Relaxed structures from a DFT study of HfCl4 adsorbed on Co(0001), with a full layer of H in fcc hollows

They can include metastable forms and reference structures, such as a clean host or a free molecule. Learned potentials proposed many of the starting structures, and made any amorphous part.

A slab (Cl4Co64H16Hf, net moment 115.7 μB), relaxed in r2SCAN+rVV10 with the first 32 atoms held:
85
Lattice="9.8533 0 0 -4.9267 8.5332 0 0 0 28" pbc="T T F"
Co 0 1.422 5
Co 2.463 1.422 5
Co 4.927 1.422 5
Co 7.39 1.422 5
Co -1.232 3.555 5
Co 1.232 3.555 5
Co 3.695 3.555 5
Co 6.158 3.555 5
Co -2.463 5.689 5
Co 0 5.689 5
Co 2.463 5.689 5
Co 4.927 5.689 5
Co -3.695 7.822 5
Co -1.232 7.822 5
Co 1.232 7.822 5
Co 3.695 7.822 5
Co 1.232 0.711 7.001
Co 3.695 0.711 7.001
Co 6.158 0.711 7.001
Co 8.622 0.711 7.001
Co 0 2.844 7.001
Co 2.463 2.844 7.001
Co 4.927 2.844 7.001
Co 7.39 2.844 7.001
Co -1.232 4.978 7.001
Co 1.232 4.978 7.001
Co 3.695 4.978 7.001
Co 6.158 4.978 7.001
Co -2.463 7.111 7.001
Co 0 7.111 7.001
Co 2.463 7.111 7.001
Co 4.927 7.111 7.001
Co -0.026 1.437 9.053
Co 2.438 1.438 9.054
Co 4.902 1.437 9.054
Co 7.363 1.437 9.054
Co -1.257 3.57 9.054
Co 1.206 3.57 9.055
Co 3.669 3.57 9.054
Co 6.133 3.571 9.053
Co -2.488 5.703 9.053
Co -0.025 5.704 9.054
Co 2.437 5.704 9.054
Co 4.9 5.703 9.053
Co -3.721 7.838 9.053
Co -1.258 7.836 9.052
Co 1.206 7.838 9.054
Co 3.67 7.836 9.052
Co 1.208 0.73 11.03
Co 3.673 0.727 11.033
Co 6.133 0.726 11.041
Co 8.592 0.729 11.033
Co -0.026 2.858 11.042
Co 2.438 2.859 11.04
Co 4.902 2.856 11.034
Co 7.366 2.855 11.034
Co -1.252 4.989 11.029
Co 1.207 4.993 11.042
Co 3.666 4.989 11.031
Co 6.133 5 11.036
Co -2.496 7.123 11.036
Co -0.021 7.127 11.033
Co 2.435 7.127 11.035
Co 4.909 7.121 11.034
H 2.441 0.016 11.948
H 9.831 0.017 11.941
H 4.901 4.277 11.947
H 7.372 4.277 11.945
H -1.252 6.411 11.943
H 3.67 6.411 11.946
H 4.902 0.012 11.964
H 7.371 0.011 11.965
H 1.21 2.145 11.967
H 3.673 2.146 11.963
H 6.136 2.149 11.966
H 8.601 2.146 11.967
H -0.022 4.279 11.967
H 2.442 4.28 11.968
H 1.21 6.412 11.968
H 6.138 6.413 11.986
Cl 6.129 4.278 14.829
Cl -1.777 7.532 14.824
Cl 4.285 7.592 14.822
Hf -3.69 6.469 15.543
Cl -3.691 6.476 17.84

A slab (Cl4Co64H16Hf, net moment 115.7 μB), relaxed in r2SCAN+rVV10 with the first 32 atoms held:
85
Lattice="9.8533 0 0 -4.9267 8.5332 0 0 0 28" pbc="T T F"
Co 0 1.422 5
Co 2.463 1.422 5
Co 4.927 1.422 5
Co 7.39 1.422 5
Co -1.232 3.555 5
Co 1.232 3.555 5
Co 3.695 3.555 5
Co 6.158 3.555 5
Co -2.463 5.689 5
Co 0 5.689 5
Co 2.463 5.689 5
Co 4.927 5.689 5
Co -3.695 7.822 5
Co -1.232 7.822 5
Co 1.232 7.822 5
Co 3.695 7.822 5
Co 1.232 0.711 7.001
Co 3.695 0.711 7.001
Co 6.158 0.711 7.001
Co 8.622 0.711 7.001
Co 0 2.844 7.001
Co 2.463 2.844 7.001
Co 4.927 2.844 7.001
Co 7.39 2.844 7.001
Co -1.232 4.978 7.001
Co 1.232 4.978 7.001
Co 3.695 4.978 7.001
Co 6.158 4.978 7.001
Co -2.463 7.111 7.001
Co 0 7.111 7.001
Co 2.463 7.111 7.001
Co 4.927 7.111 7.001
Co -0.026 1.438 9.054
Co 2.438 1.437 9.052
Co 4.901 1.438 9.053
Co 7.364 1.436 9.053
Co -1.256 3.569 9.054
Co 1.205 3.57 9.054
Co 3.669 3.571 9.054
Co 6.133 3.571 9.053
Co -2.489 5.703 9.053
Co -0.025 5.704 9.053
Co 2.438 5.703 9.055
Co 4.901 5.704 9.055
Co -3.721 7.837 9.054
Co -1.258 7.836 9.053
Co 1.207 7.836 9.054
Co 3.67 7.837 9.055
Co 1.203 0.726 11.031
Co 3.677 0.722 11.036
Co 6.128 0.721 11.034
Co 8.6 0.727 11.037
Co -0.026 2.859 11.041
Co 2.437 2.861 11.032
Co 4.9 2.864 11.03
Co 7.37 2.86 11.032
Co -1.256 4.986 11.031
Co 1.207 4.99 11.037
Co 3.67 4.991 11.041
Co 6.133 4.992 11.041
Co -2.494 7.123 11.029
Co -0.023 7.132 11.034
Co 2.441 7.123 11.033
Co 4.903 7.126 11.041
H 2.442 0.011 11.946
H 3.675 2.146 11.948
H 6.137 2.152 11.94
H -1.259 6.41 11.937
H 4.9 0.014 11.983
H 7.372 0.011 11.95
H 9.831 0.012 11.966
H 1.211 2.145 11.959
H 8.598 2.144 11.968
H -0.021 4.282 11.967
H 2.442 4.279 11.966
H 4.905 4.278 11.968
H 7.368 4.279 11.963
H 1.212 6.41 11.953
H 3.673 6.412 11.965
H 6.138 6.412 11.969
Cl 2.745 1.222 14.825
Cl 6.536 1.193 14.825
Cl -0.312 6.457 14.826
Hf 4.632 0.113 15.544
Cl 4.629 0.115 17.841

A slab (Cl4Co64H16Hf, net moment 115.7 μB), relaxed in r2SCAN+rVV10 with the first 32 atoms held:
85
Lattice="9.8533 0 0 -4.9267 8.5332 0 0 0 28" pbc="T T F"
Co 0 1.422 5
Co 2.463 1.422 5
Co 4.927 1.422 5
Co 7.39 1.422 5
Co -1.232 3.555 5
Co 1.232 3.555 5
Co 3.695 3.555 5
Co 6.158 3.555 5
Co -2.463 5.689 5
Co 0 5.689 5
Co 2.463 5.689 5
Co 4.927 5.689 5
Co -3.695 7.822 5
Co -1.232 7.822 5
Co 1.232 7.822 5
Co 3.695 7.822 5
Co 1.232 0.711 7.001
Co 3.695 0.711 7.001
Co 6.158 0.711 7.001
Co 8.622 0.711 7.001
Co 0 2.844 7.001
Co 2.463 2.844 7.001
Co 4.927 2.844 7.001
Co 7.39 2.844 7.001
Co -1.232 4.978 7.001
Co 1.232 4.978 7.001
Co 3.695 4.978 7.001
Co 6.158 4.978 7.001
Co -2.463 7.111 7.001
Co 0 7.111 7.001
Co 2.463 7.111 7.001
Co 4.927 7.111 7.001
Co -0.026 1.437 9.053
Co 2.438 1.436 9.053
Co 4.901 1.437 9.054
Co 7.365 1.436 9.052
Co -1.258 3.57 9.054
Co 1.206 3.57 9.054
Co 3.67 3.569 9.054
Co 6.132 3.569 9.054
Co -2.489 5.702 9.055
Co -0.026 5.703 9.055
Co 2.438 5.702 9.053
Co 4.901 5.703 9.052
Co -3.72 7.836 9.054
Co -1.257 7.836 9.054
Co 1.205 7.836 9.053
Co 3.669 7.836 9.052
Co 1.2 0.722 11.034
Co 3.674 0.727 11.036
Co 6.128 0.726 11.03
Co 8.604 0.722 11.035
Co -0.026 2.862 11.032
Co 2.442 2.859 11.034
Co 4.9 2.858 11.041
Co 7.363 2.86 11.034
Co -1.257 4.99 11.04
Co 1.206 4.992 11.041
Co 3.67 4.986 11.03
Co 6.133 4.989 11.036
Co -2.486 7.121 11.032
Co -0.024 7.125 11.042
Co 2.433 7.121 11.027
Co 4.903 7.132 11.036
H 2.446 0.01 11.946
H 7.366 0.009 11.939
H 1.21 2.151 11.946
H 3.669 6.411 11.938
H 4.905 0.011 11.967
H 9.826 0.009 11.983
H 3.671 2.144 11.969
H 6.138 2.144 11.96
H 8.6 2.146 11.952
H -0.021 4.277 11.968
H 2.441 4.279 11.962
H 4.905 4.28 11.964
H 7.368 4.278 11.966
H -1.253 6.412 11.965
H 1.211 6.412 11.969
H 6.137 6.411 11.954
Cl 1.604 1.012 14.829
Cl 7.667 1.029 14.826
Cl 4.624 6.27 14.827
Hf 4.63 8.459 15.547
Cl 4.626 8.456 17.845

A slab (Cl4Co64H16Hf, net moment 115.7 μB), relaxed in r2SCAN+rVV10 with the first 32 atoms held:
85
Lattice="9.8533 0 0 -4.9267 8.5332 0 0 0 28" pbc="T T F"
Co 0 1.422 5
Co 2.463 1.422 5
Co 4.927 1.422 5
Co 7.39 1.422 5
Co -1.232 3.555 5
Co 1.232 3.555 5
Co 3.695 3.555 5
Co 6.158 3.555 5
Co -2.463 5.689 5
Co 0 5.689 5
Co 2.463 5.689 5
Co 4.927 5.689 5
Co -3.695 7.822 5
Co -1.232 7.822 5
Co 1.232 7.822 5
Co 3.695 7.822 5
Co 1.232 0.711 7.001
Co 3.695 0.711 7.001
Co 6.158 0.711 7.001
Co 8.622 0.711 7.001
Co 0 2.844 7.001
Co 2.463 2.844 7.001
Co 4.927 2.844 7.001
Co 7.39 2.844 7.001
Co -1.232 4.978 7.001
Co 1.232 4.978 7.001
Co 3.695 4.978 7.001
Co 6.158 4.978 7.001
Co -2.463 7.111 7.001
Co 0 7.111 7.001
Co 2.463 7.111 7.001
Co 4.927 7.111 7.001
Co -0.024 1.438 9.054
Co 2.439 1.437 9.054
Co 4.901 1.437 9.055
Co 7.364 1.437 9.053
Co -1.257 3.57 9.055
Co 1.206 3.57 9.055
Co 3.67 3.569 9.053
Co 6.134 3.569 9.054
Co -2.487 5.703 9.054
Co -0.025 5.703 9.055
Co 2.438 5.702 9.054
Co 4.901 5.703 9.052
Co -3.72 7.836 9.052
Co -1.256 7.837 9.054
Co 1.206 7.837 9.053
Co 3.67 7.837 9.051
Co 1.203 0.723 11.03
Co 3.676 0.727 11.037
Co 6.126 0.73 11.033
Co 8.603 0.73 11.029
Co -0.027 2.859 11.037
Co 2.442 2.86 11.04
Co 4.902 2.854 11.037
Co 7.366 2.857 11.044
Co -1.256 4.993 11.041
Co 1.209 4.99 11.038
Co 3.667 4.994 11.036
Co 6.137 4.992 11.025
Co -2.483 7.122 11.029
Co -0.027 7.127 11.043
Co 2.442 7.119 11.026
Co 4.898 7.128 11.04
H 2.448 0.01 11.944
H 7.366 0.019 11.927
H 4.901 4.276 11.946
H 6.133 6.426 11.946
H 4.908 0.01 11.971
H 9.823 -0.001 11.965
H 3.671 2.145 11.969
H 6.139 2.147 11.97
H 8.601 2.144 11.971
H 1.211 2.15 11.952
H -0.021 4.279 11.965
H 2.444 4.279 11.969
H 7.371 4.277 11.962
H -1.254 6.411 11.971
H 1.207 6.414 11.958
H 3.688 6.41 11.968
Cl 1.285 0.604 14.837
Cl 2.674 7.781 14.835
Cl 5.613 5.391 14.853
Hf 4.832 7.44 15.564
Cl 4.82 7.451 17.862

A slab (Cl4Co64H16Hf, net moment 98.7 μB), relaxed in rev-vdW-DF2 with the first 32 atoms held:
85
Lattice="9.8918 0 0 -4.9459 8.5665 0 0 0 28.1092" pbc="T T F"
Co 0 1.428 5.019
Co 2.473 1.428 5.019
Co 4.946 1.428 5.019
Co 7.419 1.428 5.019
Co -1.237 3.569 5.019
Co 1.237 3.569 5.019
Co 3.709 3.569 5.019
Co 6.182 3.569 5.019
Co -2.473 5.711 5.019
Co 0 5.711 5.019
Co 2.473 5.711 5.019
Co 4.946 5.711 5.019
Co -3.709 7.853 5.019
Co -1.237 7.853 5.019
Co 1.237 7.853 5.019
Co 3.709 7.853 5.019
Co 1.237 0.714 7.028
Co 3.709 0.714 7.028
Co 6.182 0.714 7.028
Co 8.656 0.714 7.028
Co 0 2.855 7.028
Co 2.473 2.855 7.028
Co 4.946 2.855 7.028
Co 7.419 2.855 7.028
Co -1.237 4.997 7.028
Co 1.237 4.997 7.028
Co 3.709 4.997 7.028
Co 6.182 4.997 7.028
Co -2.473 7.139 7.028
Co 0 7.139 7.028
Co 2.473 7.139 7.028
Co 4.946 7.139 7.028
Co -0.001 1.428 9.049
Co 2.472 1.428 9.049
Co 4.945 1.428 9.048
Co 7.417 1.427 9.048
Co -1.237 3.569 9.047
Co 1.235 3.57 9.049
Co 3.708 3.569 9.047
Co 6.181 3.57 9.047
Co -2.474 5.711 9.047
Co -0.001 5.711 9.048
Co 2.471 5.711 9.048
Co 4.944 5.711 9.047
Co -3.711 7.854 9.047
Co -1.238 7.853 9.048
Co 1.235 7.854 9.047
Co 3.708 7.853 9.048
Co 1.234 0.714 11.031
Co 3.708 0.715 11.03
Co 6.18 0.714 11.032
Co 8.653 0.715 11.031
Co -0.002 2.856 11.032
Co 2.471 2.856 11.032
Co 4.943 2.855 11.027
Co 7.418 2.855 11.027
Co -1.238 4.996 11.027
Co 1.234 4.998 11.032
Co 3.707 4.996 11.026
Co 6.18 4.999 11.027
Co -2.476 7.139 11.027
Co 0 7.14 11.028
Co 2.469 7.14 11.027
Co 4.945 7.139 11.027
H 4.94 4.288 11.946
H 7.414 4.288 11.946
H -1.238 6.424 11.942
H 3.701 6.424 11.941
H 2.468 0.004 11.951
H 4.939 0.001 11.954
H 7.415 0.001 11.954
H 9.887 0.004 11.951
H 1.231 2.143 11.955
H 3.705 2.144 11.955
H 6.177 2.144 11.95
H 8.649 2.144 11.955
H -0.007 4.287 11.955
H 2.47 4.287 11.955
H 1.231 6.428 11.955
H 6.177 6.423 11.952
Cl 6.161 3.825 14.872
Cl -1.858 7.123 14.883
Cl 4.244 7.099 14.885
Hf 6.146 6.012 15.624
Cl 6.147 6.001 17.931

A slab (Cl4Co64H16Hf, net moment 100.6 μB), relaxed in vdW-DF2 with the first 32 atoms held:
85
Lattice="10.2031 0 0 -5.1016 8.8362 0 0 0 28.994" pbc="T T F"
Co 0 1.472 5.178
Co 2.55 1.472 5.178
Co 5.102 1.472 5.178
Co 7.652 1.472 5.178
Co -1.276 3.681 5.178
Co 1.276 3.681 5.178
Co 3.826 3.681 5.178
Co 6.377 3.681 5.178
Co -2.55 5.891 5.178
Co 0 5.891 5.178
Co 2.55 5.891 5.178
Co 5.102 5.891 5.178
Co -3.826 8.1 5.178
Co -1.276 8.1 5.178
Co 1.276 8.1 5.178
Co 3.826 8.1 5.178
Co 1.276 0.736 7.25
Co 3.826 0.736 7.25
Co 6.377 0.736 7.25
Co 8.928 0.736 7.25
Co 0 2.945 7.25
Co 2.55 2.945 7.25
Co 5.102 2.945 7.25
Co 7.652 2.945 7.25
Co -1.276 5.155 7.25
Co 1.276 5.155 7.25
Co 3.826 5.155 7.25
Co 6.377 5.155 7.25
Co -2.55 7.363 7.25
Co 0 7.363 7.25
Co 2.55 7.363 7.25
Co 5.102 7.363 7.25
Co -0.003 1.475 9.333
Co 2.549 1.475 9.333
Co 5.099 1.474 9.333
Co 7.649 1.474 9.333
Co -1.278 3.683 9.332
Co 1.273 3.683 9.335
Co 3.823 3.683 9.333
Co 6.374 3.683 9.332
Co -2.553 5.892 9.331
Co -0.002 5.892 9.332
Co 2.548 5.892 9.333
Co 5.098 5.892 9.331
Co -3.829 8.102 9.331
Co -1.277 8.102 9.332
Co 1.273 8.102 9.333
Co 3.823 8.102 9.332
Co 1.272 0.74 11.378
Co 3.823 0.74 11.379
Co 6.373 0.739 11.383
Co 8.922 0.74 11.379
Co -0.005 2.948 11.382
Co 2.547 2.948 11.382
Co 5.097 2.947 11.379
Co 7.649 2.946 11.377
Co -1.278 5.156 11.376
Co 1.271 5.157 11.382
Co 3.821 5.156 11.378
Co 6.372 5.158 11.374
Co -2.556 7.366 11.374
Co -0.002 7.366 11.377
Co 2.545 7.366 11.379
Co 5.098 7.365 11.375
H 2.542 0.005 12.266
H 5.092 0.004 12.272
H 7.646 0.004 12.274
H 10.196 0.007 12.264
H 1.267 2.212 12.274
H 3.819 2.213 12.274
H 6.369 2.216 12.273
H 8.919 2.214 12.274
H -0.01 4.424 12.274
H 2.544 4.424 12.274
H 5.093 4.423 12.266
H 7.647 4.423 12.261
H -1.283 6.63 12.261
H 1.267 6.632 12.274
H 3.817 6.63 12.265
H 6.371 6.631 12.272
Cl 6.536 4.345 15.311
Cl -1.741 7.676 15.311
Cl 4.613 7.677 15.312
Hf -3.666 6.567 16.075
Cl -3.664 6.564 18.419
